Relaxed surfaces of Ti6In2O (C2/m)

Miller indices refer to the conventional cell with roughly a = 10.3 Å, b = 5.9 Å, c = 4.8 Å, beta = 90.7°. A slab's termination, or an adsorbate's site, needn't be the most stable one. Unless it was free, the lattice is the bulk crystal's, which may come from another functional.

A (001) slab (8 In, 4 O and 24 Ti atoms), relaxed in RPBE:
36
Lattice="6.052 0 0 0 10.3011 0 0 0 24.407" pbc="T T F"
O 0 0.083 7.706
In 0 6.9 8.43
In 3.026 1.835 8.485
Ti 1.479 9.532 8.627
Ti 4.573 9.532 8.627
Ti 0 1.779 8.673
Ti 1.505 4.373 8.691
Ti 4.547 4.373 8.691
Ti 3.026 6.915 8.671
Ti 1.475 0.942 10.893
Ti 4.577 0.942 10.893
Ti 3.026 3.584 10.898
Ti 1.536 6.105 10.908
Ti 4.516 6.105 10.908
Ti 0 8.696 10.877
In 3.026 8.685 11.042
In 0 3.533 11.084
O 0 0.074 12.191
O 3.026 5.26 12.216
In 3.026 1.801 13.323
In 0 6.951 13.365
Ti 0 1.75 13.509
Ti 1.551 4.392 13.514
Ti 4.501 4.392 13.514
Ti 3.026 6.939 13.53
Ti 1.49 9.53 13.499
Ti 4.562 9.53 13.499
Ti 1.521 0.961 15.716
Ti 4.531 0.961 15.716
Ti 3.026 3.555 15.734
Ti 0 8.72 15.736
Ti 1.547 6.103 15.78
Ti 4.505 6.103 15.78
In 0 3.499 15.922
In 3.026 8.735 15.977
O 3.026 5.251 16.701

A (001) slab with H added as an adsorbate (1 H, 8 In, 4 O and 24 Ti atoms), relaxed in RPBE with the first 27 atoms held:
37
Lattice="6.052 0 0 0 10.3011 0 0 0 24.407" pbc="T T F"
O 0 0.083 6.456
In 3.026 1.835 7.235
In 0 6.9 7.18
Ti 0 1.779 7.423
Ti 1.505 4.373 7.441
Ti 4.547 4.373 7.441
Ti 3.026 6.915 7.421
Ti 1.479 9.532 7.377
Ti 4.573 9.532 7.377
Ti 1.475 0.942 9.643
Ti 4.577 0.942 9.643
Ti 3.026 3.584 9.648
Ti 0 8.696 9.627
Ti 1.536 6.105 9.658
Ti 4.516 6.105 9.658
In 0 3.533 9.834
In 3.026 8.685 9.792
O 0 0.074 10.941
O 3.026 5.26 10.966
In 3.026 1.801 12.073
In 0 6.951 12.115
Ti 1.49 9.53 12.249
Ti 4.562 9.53 12.249
Ti 0 1.75 12.259
Ti 1.551 4.392 12.264
Ti 4.501 4.392 12.264
Ti 3.026 6.939 12.28
Ti 1.504 0.986 14.475
Ti 4.549 0.986 14.476
Ti 3.026 3.547 14.458
Ti 0 8.769 14.458
Ti 1.552 6.095 14.563
Ti 4.5 6.095 14.563
In 0 3.509 14.683
In 3.026 8.751 14.727
H 0 7.003 15.32
O 3.026 5.249 15.455

A (001) slab with H added as an adsorbate (1 H, 8 In, 4 O and 24 Ti atoms), relaxed in RPBE with the first 27 atoms held:
37
Lattice="6.052 0 0 0 10.3011 0 0 0 24.407" pbc="T T F"
O 0 0.083 6.456
In 3.026 1.835 7.235
In 0 6.9 7.18
Ti 0 1.779 7.423
Ti 1.505 4.373 7.441
Ti 4.547 4.373 7.441
Ti 3.026 6.915 7.421
Ti 1.479 9.532 7.377
Ti 4.573 9.532 7.377
Ti 1.475 0.942 9.643
Ti 4.577 0.942 9.643
Ti 3.026 3.584 9.648
Ti 0 8.696 9.627
Ti 1.536 6.105 9.658
Ti 4.516 6.105 9.658
In 0 3.533 9.834
In 3.026 8.685 9.792
O 0 0.074 10.941
O 3.026 5.26 10.966
In 3.026 1.801 12.073
In 0 6.951 12.115
Ti 1.49 9.53 12.249
Ti 4.562 9.53 12.249
Ti 0 1.75 12.259
Ti 1.551 4.392 12.264
Ti 4.501 4.392 12.264
Ti 3.026 6.939 12.28
Ti 1.501 0.962 14.464
Ti 4.551 0.962 14.464
Ti 3.026 3.555 14.483
Ti 1.544 6.098 14.531
Ti 4.508 6.098 14.531
Ti 0 8.749 14.476
In 0 3.511 14.659
In 3.026 8.732 14.705
H 0 0.143 15.546
O 3.026 5.256 15.457

A (001) slab with OH added as an adsorbate (1 H, 8 In, 5 O and 24 Ti atoms), relaxed in RPBE with the first 27 atoms held:
38
Lattice="6.052 0 0 0 10.3011 0 0 0 24.407" pbc="T T F"
O 0 0.083 6.456
In 3.026 1.835 7.235
In 0 6.9 7.18
Ti 0 1.779 7.423
Ti 1.505 4.373 7.441
Ti 4.547 4.373 7.441
Ti 3.026 6.915 7.421
Ti 1.479 9.532 7.377
Ti 4.573 9.532 7.377
Ti 1.475 0.942 9.643
Ti 4.577 0.942 9.643
Ti 3.026 3.584 9.648
Ti 0 8.696 9.627
Ti 1.536 6.105 9.658
Ti 4.516 6.105 9.658
In 0 3.533 9.834
In 3.026 8.685 9.792
O 0 0.074 10.941
O 3.026 5.26 10.966
In 3.026 1.801 12.073
In 0 6.951 12.115
Ti 1.49 9.53 12.249
Ti 4.562 9.53 12.249
Ti 0 1.75 12.259
Ti 1.551 4.392 12.264
Ti 4.501 4.392 12.264
Ti 3.026 6.939 12.28
Ti 1.536 0.977 14.473
Ti 4.517 0.976 14.473
Ti 3.026 3.553 14.502
Ti 1.545 6.102 14.539
Ti 4.507 6.102 14.539
Ti 0 8.684 14.478
In 0 3.54 14.635
In 3.026 8.704 14.66
O 3.026 5.253 15.466
O 0 0.12 15.682
H 0 0.101 16.656

A (001) slab with OH added as an adsorbate (1 H, 8 In, 5 O and 24 Ti atoms), relaxed in RPBE with the first 27 atoms held:
38
Lattice="6.052 0 0 0 10.3011 0 0 0 24.407" pbc="T T F"
O 0 0.083 6.456
In 3.026 1.835 7.235
In 0 6.9 7.18
Ti 0 1.779 7.423
Ti 1.505 4.373 7.441
Ti 4.547 4.373 7.441
Ti 3.026 6.915 7.421
Ti 1.479 9.532 7.377
Ti 4.573 9.532 7.377
Ti 1.475 0.942 9.643
Ti 4.577 0.942 9.643
Ti 3.026 3.584 9.648
Ti 0 8.696 9.627
Ti 1.536 6.105 9.658
Ti 4.516 6.105 9.658
In 0 3.533 9.834
In 3.026 8.685 9.792
O 0 0.074 10.941
O 3.026 5.26 10.966
In 3.026 1.801 12.073
In 0 6.951 12.115
Ti 1.49 9.53 12.249
Ti 4.562 9.53 12.249
Ti 0 1.75 12.259
Ti 1.551 4.392 12.264
Ti 4.501 4.392 12.264
Ti 3.026 6.939 12.28
Ti 1.436 0.912 14.493
Ti 4.616 0.911 14.492
Ti 1.534 6.121 14.519
Ti 4.519 6.121 14.519
Ti 0 8.691 14.495
In 0 3.526 14.634
Ti 3.026 3.611 14.586
In 3.026 8.7 14.687
O 3.026 5.283 15.482
O 3.026 1.78 15.632
H 3.028 1.745 16.605

A (001) slab with H added as an adsorbate (1 H, 16 In, 8 O and 48 Ti atoms, net moment 1.1 μB), relaxed in r2SCAN with the first 38 atoms held:
73
Lattice="5.7087 10.2014 0 -6.2607 10.2014 0 0 0 24.3056" pbc="T T F"
O -6.228 10.193 6.422
O -0.243 10.193 6.422
In -0.089 3.435 7.187
In -3.201 8.453 7.221
In 2.783 8.453 7.221
In -0.365 13.636 7.187
Ti -0.212 8.506 7.347
Ti -1.712 11.003 7.33
Ti 4.273 11.003 7.33
Ti -0.488 18.707 7.347
Ti 1.298 5.976 7.433
Ti -4.772 11.024 7.35
Ti 1.213 11.024 7.35
Ti -3.349 13.631 7.438
Ti 2.635 13.631 7.438
Ti 1.022 16.177 7.433
Ti -1.679 5.931 7.453
Ti -1.955 16.132 7.453
Ti 0.054 1.643 9.575
Ti 1.492 4.207 9.599
Ti -3.099 6.7 9.63
Ti 2.885 6.7 9.63
Ti -4.696 9.317 9.633
Ti -1.634 9.329 9.589
Ti 1.289 9.317 9.633
Ti 4.35 9.329 9.589
Ti -0.222 11.844 9.575
Ti 1.216 14.408 9.599
Ti -1.533 4.21 9.694
Ti -1.809 14.412 9.694
In -0.13 6.773 9.807
In -3.238 11.853 9.758
In 2.747 11.853 9.758
In -0.406 16.974 9.807
O -3.073 5.037 10.933
O -6.189 10.193 10.874
O -0.204 10.193 10.874
O -3.349 15.238 10.933
In -0.039 3.376 12.045
In -3.146 8.458 11.997
In 2.837 8.459 11.997
Ti -1.741 11.022 12.115
Ti 4.242 11.02 12.117
In -0.315 13.582 12.054
Ti -1.639 5.898 12.216
Ti 1.419 5.913 12.173
Ti -0.177 8.53 12.175
Ti -4.771 11.023 12.208
Ti 1.214 11.026 12.204
Ti -3.329 13.587 12.234
Ti 2.657 13.588 12.228
Ti -1.922 16.104 12.223
Ti 1.149 16.112 12.181
Ti -0.452 18.728 12.175
Ti -1.595 9.308 14.347
Ti 0.069 1.607 14.371
Ti -4.574 9.253 14.369
Ti 1.41 9.261 14.367
Ti 4.386 9.302 14.35
Ti -0.212 11.817 14.388
Ti -1.565 4.229 14.469
Ti 1.496 4.205 14.451
Ti -3.065 6.729 14.457
Ti 2.921 6.726 14.457
Ti -1.842 14.43 14.511
Ti 1.216 14.418 14.489
In -0.075 6.783 14.583
In -3.198 11.795 14.615
In 2.792 11.799 14.616
In -0.352 16.981 14.582
H -0.306 13.548 15.271
O -3.031 5.044 15.386
O -3.314 15.244 15.39

A (001) slab with H added as an adsorbate (1 H, 16 In, 8 O and 48 Ti atoms, net moment 0.9 μB), relaxed in r2SCAN with the first 38 atoms held:
73
Lattice="5.7087 10.2014 0 -6.2607 10.2014 0 0 0 24.3056" pbc="T T F"
O -6.228 10.193 6.422
O -0.243 10.193 6.422
In -0.089 3.435 7.187
In -3.201 8.453 7.221
In 2.783 8.453 7.221
In -0.365 13.636 7.187
Ti -0.212 8.506 7.347
Ti -1.712 11.003 7.33
Ti 4.273 11.003 7.33
Ti -0.488 18.707 7.347
Ti 1.298 5.976 7.433
Ti -4.772 11.024 7.35
Ti 1.213 11.024 7.35
Ti -3.349 13.631 7.438
Ti 2.635 13.631 7.438
Ti 1.022 16.177 7.433
Ti -1.679 5.931 7.453
Ti -1.955 16.132 7.453
Ti 0.054 1.643 9.575
Ti 1.492 4.207 9.599
Ti -3.099 6.7 9.63
Ti 2.885 6.7 9.63
Ti -4.696 9.317 9.633
Ti -1.634 9.329 9.589
Ti 1.289 9.317 9.633
Ti 4.35 9.329 9.589
Ti -0.222 11.844 9.575
Ti 1.216 14.408 9.599
Ti -1.533 4.21 9.694
Ti -1.809 14.412 9.694
In -0.13 6.773 9.807
In -3.238 11.853 9.758
In 2.747 11.853 9.758
In -0.406 16.974 9.807
O -3.073 5.037 10.933
O -6.189 10.193 10.874
O -0.204 10.193 10.874
O -3.349 15.238 10.933
In -0.04 3.376 12.047
In -3.147 8.459 12.001
In 2.825 8.462 12.007
Ti -1.744 11.019 12.122
Ti 4.245 11.02 12.111
In -0.318 13.579 12.052
Ti -1.643 5.899 12.216
Ti 1.419 5.908 12.173
Ti -0.183 8.527 12.171
Ti -4.765 11.026 12.199
Ti 1.216 11.026 12.197
Ti -3.328 13.587 12.23
Ti 2.652 13.586 12.229
Ti -1.922 16.109 12.222
Ti 1.144 16.116 12.181
Ti -0.456 18.734 12.186
Ti 0.074 1.587 14.363
Ti -4.57 9.257 14.37
Ti -1.565 9.318 14.379
Ti 1.348 9.291 14.4
Ti 4.369 9.294 14.351
Ti -0.192 11.77 14.388
Ti -1.565 4.226 14.473
Ti 1.494 4.205 14.455
Ti -3.06 6.724 14.46
Ti 2.91 6.729 14.461
Ti -1.843 14.429 14.477
Ti 1.218 14.406 14.459
In -0.075 6.77 14.575
In -3.194 11.799 14.618
In 2.803 11.797 14.609
In -0.353 16.981 14.589
O -3.035 5.04 15.38
H -0.116 10.106 15.412
O -3.313 15.244 15.379

A (001) slab with S added as an adsorbate (16 In, 8 O, 1 S and 48 Ti atoms, net moment 3.4 μB), relaxed in r2SCAN with the first 38 atoms held:
73
Lattice="5.7087 10.2014 0 -6.2607 10.2014 0 0 0 24.3056" pbc="T T F"
O -6.228 10.193 6.422
O -0.243 10.193 6.422
In -0.089 3.435 7.187
In -3.201 8.453 7.221
In 2.783 8.453 7.221
In -0.365 13.636 7.187
Ti -0.212 8.506 7.347
Ti -1.712 11.003 7.33
Ti 4.273 11.003 7.33
Ti -0.488 18.707 7.347
Ti 1.298 5.976 7.433
Ti -4.772 11.024 7.35
Ti 1.213 11.024 7.35
Ti -3.349 13.631 7.438
Ti 2.635 13.631 7.438
Ti 1.022 16.177 7.433
Ti -1.679 5.931 7.453
Ti -1.955 16.132 7.453
Ti 0.054 1.643 9.575
Ti 1.492 4.207 9.599
Ti -3.099 6.7 9.63
Ti 2.885 6.7 9.63
Ti -4.696 9.317 9.633
Ti -1.634 9.329 9.589
Ti 1.289 9.317 9.633
Ti 4.35 9.329 9.589
Ti -0.222 11.844 9.575
Ti 1.216 14.408 9.599
Ti -1.533 4.21 9.694
Ti -1.809 14.412 9.694
In -0.13 6.773 9.807
In -3.238 11.853 9.758
In 2.747 11.853 9.758
In -0.406 16.974 9.807
O -3.073 5.037 10.933
O -6.189 10.193 10.874
O -0.204 10.193 10.874
O -3.349 15.238 10.933
In -3.145 8.463 11.994
In 2.829 8.455 11.998
In -0.312 13.582 12.037
In -0.045 3.371 12.126
Ti -1.729 11.023 12.098
Ti 4.237 11.026 12.111
Ti -1.648 5.896 12.219
Ti 1.42 5.897 12.181
Ti -0.179 8.522 12.165
Ti -4.762 11.041 12.177
Ti 1.214 11.03 12.181
Ti -3.32 13.591 12.224
Ti 2.652 13.59 12.233
Ti -1.912 16.106 12.212
Ti 1.143 16.12 12.176
Ti -0.457 18.755 12.201
Ti -3.073 6.754 14.448
Ti -4.562 9.257 14.365
Ti -1.583 9.298 14.351
Ti 1.401 9.252 14.384
Ti 4.334 9.284 14.352
Ti -0.201 11.811 14.364
Ti 1.198 14.421 14.447
Ti 0.099 1.472 14.46
Ti 2.924 6.738 14.45
In -0.076 6.784 14.549
Ti -1.811 14.432 14.466
Ti 1.55 4.204 14.589
Ti -1.607 4.256 14.616
In -3.151 11.782 14.572
In 2.752 11.786 14.573
In -0.355 16.996 14.583
O -3.088 5.081 15.418
O -3.257 15.266 15.417
S -0.033 3.238 16.07

A (001) slab with S added as an adsorbate (16 In, 8 O, 1 S and 48 Ti atoms, net moment 2.5 μB), relaxed in r2SCAN with the first 38 atoms held:
73
Lattice="5.7087 10.2014 0 -6.2607 10.2014 0 0 0 24.3056" pbc="T T F"
O -6.228 10.193 6.422
O -0.243 10.193 6.422
In -0.089 3.435 7.187
In -3.201 8.453 7.221
In 2.783 8.453 7.221
In -0.365 13.636 7.187
Ti -0.212 8.506 7.347
Ti -1.712 11.003 7.33
Ti 4.273 11.003 7.33
Ti -0.488 18.707 7.347
Ti 1.298 5.976 7.433
Ti -4.772 11.024 7.35
Ti 1.213 11.024 7.35
Ti -3.349 13.631 7.438
Ti 2.635 13.631 7.438
Ti 1.022 16.177 7.433
Ti -1.679 5.931 7.453
Ti -1.955 16.132 7.453
Ti 0.054 1.643 9.575
Ti 1.492 4.207 9.599
Ti -3.099 6.7 9.63
Ti 2.885 6.7 9.63
Ti -4.696 9.317 9.633
Ti -1.634 9.329 9.589
Ti 1.289 9.317 9.633
Ti 4.35 9.329 9.589
Ti -0.222 11.844 9.575
Ti 1.216 14.408 9.599
Ti -1.533 4.21 9.694
Ti -1.809 14.412 9.694
In -0.13 6.773 9.807
In -3.238 11.853 9.758
In 2.747 11.853 9.758
In -0.406 16.974 9.807
O -3.073 5.037 10.933
O -6.189 10.193 10.874
O -0.204 10.193 10.874
O -3.349 15.238 10.933
In -0.04 3.377 12.041
In -3.151 8.46 11.999
In 2.817 8.468 12.008
In -0.319 13.579 12.048
Ti 4.248 11.014 12.096
Ti -1.652 5.908 12.2
Ti 1.427 5.904 12.166
Ti -0.185 8.531 12.194
Ti -4.767 11.014 12.191
Ti -1.735 11.012 12.159
Ti 1.207 11.03 12.22
Ti -3.324 13.585 12.216
Ti 2.646 13.588 12.216
Ti -1.921 16.112 12.22
Ti 1.143 16.114 12.185
Ti -0.461 18.725 12.176
Ti 4.392 9.313 14.341
Ti 0.068 1.61 14.359
Ti -3.055 6.722 14.442
Ti 2.902 6.729 14.442
Ti -4.595 9.272 14.368
Ti -1.67 9.275 14.44
Ti 1.227 14.407 14.443
Ti -1.564 4.228 14.478
Ti 1.485 4.207 14.457
In -0.075 6.729 14.519
Ti 1.404 9.266 14.468
Ti -0.226 11.89 14.454
Ti -1.859 14.432 14.465
In -3.244 11.827 14.589
In 2.842 11.821 14.56
In -0.354 16.981 14.584
O -3.038 5.043 15.373
O -3.318 15.252 15.372
S -0.118 10.125 16.057

A (001) slab (6 In, 3 O and 18 Ti atoms, net moment 4.6 μB), relaxed in r2SCAN with the first 9 atoms held:
27
Lattice="5.845 0 0 -2.9225 5.2226 0 0 0 27.9366" pbc="T T F"
O 0 0.074 12.153
In 0 3.532 13.325
Ti 2.923 3.554 13.345
Ti 1.458 0.892 13.424
Ti 4.387 0.892 13.424
Ti -1.464 4.552 15.684
Ti 1.464 4.552 15.684
Ti 0 1.89 15.764
In 2.923 1.912 15.784
O 0 0.042 7.681
Ti 1.456 0.887 8.603
Ti 4.389 0.887 8.603
In 0 3.494 8.551
Ti 2.923 3.585 8.603
Ti 0 1.78 10.909
Ti -1.474 4.467 10.888
Ti 1.474 4.467 10.888
In 2.923 1.829 10.969
O 0 0.145 16.965
In 0 3.616 18.087
Ti 1.454 0.976 18.242
Ti 4.391 0.976 18.242
Ti 2.923 3.634 18.199
Ti -1.445 4.543 20.442
Ti 1.445 4.543 20.442
Ti 0 1.985 20.473
In 2.923 1.934 20.712

A (001) slab (12 In, 6 O and 36 Ti atoms), relaxed in r2SCAN:
54
Lattice="5.9847 0 0 -0.276 10.2014 0 0 0 29.1084" pbc="T T F"
O -0.212 10.173 7.673
In -0.064 3.417 8.443
In 2.808 8.44 8.479
Ti 1.518 0.805 8.597
Ti 4.575 0.784 8.569
Ti -0.193 8.489 8.608
Ti 2.929 3.39 8.677
Ti 4.344 5.93 8.709
Ti 1.341 5.95 8.685
Ti 0.071 1.621 10.843
Ti 1.523 4.179 10.846
Ti 4.463 4.207 10.934
Ti 2.914 6.723 10.896
Ti 1.296 9.308 10.875
Ti 4.352 9.309 10.872
In 3.056 1.629 11.001
In -0.094 6.758 11.051
O -0.189 10.161 12.14
O 2.923 5.051 12.153
In -0.022 3.361 13.309
In 2.814 8.468 13.307
Ti 1.52 0.816 13.417
Ti 4.552 0.808 13.378
Ti 2.951 3.38 13.423
Ti 1.424 5.891 13.406
Ti 4.356 5.916 13.443
Ti -0.189 8.486 13.423
Ti 0.096 1.613 15.686
Ti 1.527 4.177 15.692
Ti 4.48 4.185 15.731
Ti 2.96 6.709 15.686
Ti 1.348 9.304 15.703
Ti 4.4 9.279 15.666
In 3.069 1.632 15.8
In -0.043 6.726 15.802
O 2.959 5.033 16.969
O -0.151 10.143 16.955
In -0.009 3.364 18.108
In 2.866 8.436 18.058
Ti 4.569 0.786 18.175
Ti 1.475 5.886 18.235
Ti 4.404 5.885 18.238
Ti -0.143 8.472 18.214
Ti 1.524 0.814 18.263
Ti 2.977 3.372 18.267
Ti 0.117 1.602 20.432
Ti 1.43 9.244 20.425
Ti 4.411 9.264 20.4
Ti 1.529 4.187 20.512
Ti 4.457 4.209 20.541
Ti 2.964 6.706 20.501
In -0.037 6.755 20.63
In 3.11 1.576 20.666
O 2.983 5.022 21.437
